Relaxed structures: I41/amd ScVO4(101) on P63/mmc CuAlO2(10-10)

2 cells of ScVO4(101) on 2 of CuAlO2(10-10), with [1-1-1] along [1-210]; the film is strained by +4.7% and −1.1% in the plane and −0.7% along its normal. The learned potential PET-MAD placed the film on the substrate, for up to three pairs of terminations. DFT then relaxed up to 6 Å on each side of the interface, with the rest of the substrate held and the rest of the film rigid, and the same atoms of each slab alone.

The interface (32 Al, 32 Cu, 128 O, 16 Sc and 16 V atoms), relaxed in r2SCAN+rVV10:
224
Lattice="-5.667 0 0 -2.8335 -11.297 0 0 0 50.4" pbc="T T F"
O -5.667 -10.336 6.599
O -2.834 -10.336 6.599
Cu -5.667 -8.478 6.57
Cu -2.833 -8.478 6.57
O -5.669 -6.619 6.6
O -2.836 -6.619 6.6
Al -7.084 -11.094 7.418
Al -4.251 -11.094 7.418
Al -7.085 -5.86 7.417
Al -4.252 -5.86 7.417
O -5.669 -4.701 8.127
O -2.836 -4.701 8.127
O -5.668 -0.954 8.129
O -2.834 -0.954 8.129
Cu -5.669 -2.828 8.227
Cu -2.836 -2.828 8.227
O -7.083 -10.332 9.105
O -4.25 -10.332 9.105
Cu -7.085 -8.475 9.103
Cu -4.251 -8.475 9.103
O -7.085 -6.618 9.105
O -4.251 -6.618 9.105
Al -5.668 -5.627 9.863
Al -2.835 -5.627 9.863
Al -5.667 -0.024 9.864
Al -2.834 -0.024 9.864
O -4.251 -4.673 10.676
O -1.417 -4.673 10.676
Cu -4.249 -2.825 10.668
Cu -1.416 -2.825 10.668
O -4.25 -0.978 10.678
O -1.417 -0.978 10.678
O -5.667 -10.341 11.509
O -2.833 -10.341 11.509
Cu -5.667 -8.473 11.506
Cu -2.833 -8.473 11.506
O -5.668 -6.606 11.508
O -2.834 -6.606 11.508
Al -4.25 -5.649 12.326
Al -1.417 -5.649 12.326
Al -4.25 0 12.326
Al -1.417 0 12.326
O -5.667 -4.686 13.144
O -2.833 -4.686 13.144
Cu -5.667 -2.824 13.144
Cu -2.833 -2.824 13.144
O -5.667 -0.963 13.144
O -2.833 -0.963 13.144
O -7.084 -10.334 13.962
O -4.25 -10.334 13.962
Cu -7.084 -8.473 13.962
Cu -4.25 -8.473 13.962
O -7.084 -6.611 13.962
O -4.25 -6.611 13.962
Al -5.667 -5.649 14.78
Al -2.833 -5.649 14.78
Al -2.834 0 14.78
Al 0 0 14.78
O -4.25 -4.686 15.598
O -1.417 -4.686 15.598
Cu -4.25 -2.824 15.598
Cu -1.417 -2.824 15.598
O -4.25 -0.963 15.598
O -1.417 -0.963 15.598
O -5.667 -10.334 16.416
O -2.833 -10.334 16.416
Cu -5.667 -8.473 16.416
Cu -2.833 -8.473 16.416
O -5.667 -6.611 16.416
O -2.833 -6.611 16.416
Al -4.25 -5.649 17.234
Al -1.417 -5.649 17.234
Al -4.25 0 17.234
Al -1.417 0 17.234
O -5.667 -4.686 18.052
O -2.833 -4.686 18.052
Cu -5.667 -2.824 18.052
Cu -2.833 -2.824 18.052
O -5.667 -0.963 18.052
O -2.833 -0.963 18.052
O -7.084 -10.334 18.869
O -4.25 -10.334 18.869
Cu -7.084 -8.473 18.869
Cu -4.25 -8.473 18.869
O -7.084 -6.611 18.869
O -4.25 -6.611 18.869
Al -5.667 -5.649 19.688
Al -2.833 -5.649 19.688
Al -2.834 0 19.688
Al 0 0 19.688
O -4.242 -4.686 20.508
O -1.415 -4.685 20.509
Cu -4.251 -2.829 20.508
Cu -1.419 -2.828 20.512
O -4.259 -0.964 20.506
O -1.423 -0.963 20.503
O -5.684 -10.331 21.328
O -2.847 -10.329 21.327
Cu -5.671 -8.467 21.333
Cu -2.834 -8.466 21.335
O -5.659 -6.617 21.328
O -2.82 -6.613 21.329
Al -7.109 -11.284 22.124
Al -4.27 -11.286 22.122
Al -7.078 -5.654 22.171
Al -4.224 -5.657 22.162
O -5.649 -4.699 22.934
O -5.704 -0.972 22.938
O -2.856 -0.982 22.918
O -2.813 -4.699 22.994
Cu -2.846 -2.851 22.98
Cu -5.672 -2.843 22.965
Cu -4.251 -8.487 23.706
O -4.29 -10.351 23.802
O -7.117 -10.314 23.821
Cu -7.09 -8.454 23.751
O -7.06 -6.607 23.845
O -4.214 -6.637 23.797
Al -2.903 -0.121 24.523
Al -5.609 -5.668 24.571
Al -0.035 -0.087 24.559
Al -2.818 -5.603 24.747
Cu -4.261 -2.772 25.303
O -4.293 -4.639 25.37
O -1.323 -4.615 25.39
Cu -1.49 -2.696 25.399
O -4.306 -0.885 25.379
O -1.483 -0.729 25.574
O -5.479 -6.713 26.347
O -2.805 -6.735 26.261
O -3.945 -9.21 26.689
V -4.066 -7.521 27.044
Sc -5.977 -4.848 27.171
Sc -4.597 -10.967 27.515
O -5.006 -3.13 27.466
O -6.38 -9.71 27.804
O -2.138 -3.952 27.832
O -3.046 -1.205 27.876
V -4.541 -1.765 28.341
O -0.178 -0.617 28.367
O -4.061 -7.162 28.728
O -6.12 -5.161 29.312
V -6.248 -9.655 29.457
V -1.9 -4.144 29.46
O -4.788 -10.574 29.646
O -4.529 -2.099 30.024
O -6.21 -8.085 30.207
O -3.235 -4.853 30.222
O -7.575 -10.306 30.308
O -1.718 -2.618 30.264
Sc -4.86 -6.309 30.463
Sc -0.567 -0.677 30.524
Sc -3.445 -2.763 31.692
Sc -7.664 -8.475 31.765
O -6.603 -6.494 31.996
O -4.98 -4.376 31.983
O -2.331 -0.845 31.968
O -3.547 -9.986 32.086
O -3.747 -7.121 32.167
O -5.223 -1.35 32.25
O -6.249 -9.57 32.724
O -1.998 -3.922 32.724
V -4.922 -10.649 32.762
V -6.339 -5 32.762
V -3.62 -7.153 33.931
V -5.037 -1.504 33.931
O -2.297 -8.238 33.965
O -3.714 -2.589 33.965
O -4.766 -10.786 34.468
O -6.183 -5.138 34.468
O -4.962 -7.812 34.717
O -3.388 -5.653 34.73
O -0.712 -2.164 34.717
O -4.804 -0.005 34.73
Sc -6.519 -9.398 35.006
Sc -2.268 -3.75 35.006
Sc -5.208 -5.867 36.198
Sc -0.958 -0.218 36.198
O -2.675 -9.612 36.478
O -6.762 -7.458 36.477
O -4.091 -3.964 36.478
O -2.512 -1.81 36.477
O -5.543 -10.124 36.736
O -1.293 -4.476 36.736
O -3.763 -7.033 37.233
O -5.18 -1.385 37.233
V -2.437 -8.112 37.272
V -3.854 -2.463 37.272
V -5.385 -10.264 38.441
V -6.801 -4.616 38.441
O -5.479 -5.701 38.474
O -1.229 -0.052 38.474
O -2.281 -8.249 38.977
O -3.698 -2.601 38.977
O -6.731 -10.993 39.111
O -2.481 -5.345 39.111
O -5.173 -8.741 39.228
O -0.922 -3.092 39.228
Sc -3.997 -6.877 39.487
Sc -5.414 -1.229 39.487
Sc -6.922 -8.723 40.733
Sc -2.671 -3.074 40.733
O -5.7 -6.953 40.945
O -1.45 -1.304 40.945
O -2.705 -10.357 40.971
O -4.122 -4.709 40.971
O -2.969 -7.412 41.353
O -4.385 -1.764 41.353
O -5.489 -10.025 41.606
O -1.239 -4.377 41.606
V -4.058 -11.054 41.677
V -5.475 -5.406 41.677
O -7.143 -8.593 43.103
V -2.856 -7.53 43.087
O -2.892 -2.945 43.103
V -4.272 -1.881 43.087
O -3.972 -11.103 43.338
O -5.389 -5.454 43.338
Sc -5.654 -9.87 43.599
Sc -1.404 -4.222 43.599
O -4.189 -8.323 43.775
O -2.456 -6.037 43.807
O -5.606 -2.674 43.775
O -3.873 -0.389 43.807

The strained slab of I41/amd ScVO4(101) alone (64 O, 16 Sc and 16 V atoms), relaxed in r2SCAN+rVV10:
96
Lattice="-5.667 0 0 -2.8335 -11.297 0 0 0 30.24" pbc="T T F"
O -3.606 -9.237 6.929
O -5.023 -3.588 6.929
O -1.872 -6.951 6.956
O -3.289 -1.302 6.956
Sc -4.668 -11.045 7.123
Sc -6.085 -5.397 7.124
O -6.34 -9.814 7.382
O -2.089 -4.165 7.382
V -3.211 -7.737 7.644
O -4.592 -6.673 7.621
V -4.628 -2.089 7.644
O -0.342 -1.024 7.621
V -6.255 -9.861 9.045
V -2.005 -4.213 9.045
O -4.828 -10.896 9.121
O -6.245 -5.248 9.121
O -3.097 -7.853 9.377
O -4.514 -2.205 9.377
O -7.609 -10.556 9.746
O -3.359 -4.907 9.747
O -6.039 -8.312 9.778
O -1.789 -2.664 9.778
Sc -4.813 -6.546 9.998
Sc -0.563 -0.897 9.998
Sc -7.737 -8.388 11.23
Sc -3.487 -2.74 11.23
O -6.564 -6.524 11.502
O -2.314 -0.875 11.502
O -3.587 -9.938 11.605
O -5.004 -4.29 11.605
O -3.783 -7.041 11.735
O -5.199 -1.392 11.735
O -6.266 -9.567 12.245
O -2.016 -3.918 12.245
V -4.94 -10.646 12.284
V -6.357 -4.997 12.284
O -2.315 -8.235 13.486
V -3.637 -7.15 13.452
O -3.732 -2.586 13.486
V -5.054 -1.501 13.452
O -4.784 -10.783 13.989
O -6.2 -5.134 13.989
O -4.98 -7.809 14.238
O -0.73 -2.16 14.238
O -3.405 -5.65 14.252
O -4.822 -0.001 14.252
Sc -6.536 -9.395 14.528
Sc -2.286 -3.746 14.528
Sc -5.225 -5.863 15.719
Sc -0.975 -0.215 15.719
O -2.692 -9.609 15.999
O -6.78 -7.455 15.998
O -4.109 -3.96 15.999
O -2.53 -1.807 15.998
O -5.56 -10.121 16.257
O -1.31 -4.473 16.257
V -2.454 -8.108 16.793
O -3.781 -7.03 16.755
V -3.871 -2.46 16.793
O -5.198 -1.381 16.755
V -5.402 -10.261 17.962
O -5.496 -5.697 17.995
V -6.819 -4.613 17.962
O -1.246 -0.049 17.995
O -2.298 -8.246 18.498
O -3.715 -2.597 18.498
O -6.749 -10.99 18.632
O -2.498 -5.342 18.632
O -5.19 -8.737 18.749
O -0.94 -3.089 18.749
Sc -4.015 -6.874 19.008
Sc -5.431 -1.225 19.008
Sc -6.939 -8.719 20.254
Sc -2.689 -3.071 20.254
O -2.723 -10.354 20.492
O -5.717 -6.949 20.466
O -4.14 -4.706 20.492
O -1.467 -1.301 20.466
O -2.986 -7.409 20.874
O -4.403 -1.76 20.874
O -5.507 -10.022 21.127
O -1.256 -4.373 21.127
V -4.075 -11.051 21.198
V -5.492 -5.402 21.198
O -7.16 -8.59 22.624
V -2.873 -7.527 22.608
O -2.91 -2.941 22.624
V -4.29 -1.878 22.608
O -3.99 -11.099 22.859
O -5.407 -5.451 22.859
Sc -5.672 -9.867 23.12
Sc -1.422 -4.218 23.12
O -4.207 -8.319 23.296
O -2.474 -6.034 23.328
O -5.623 -2.671 23.296
O -3.89 -0.385 23.328
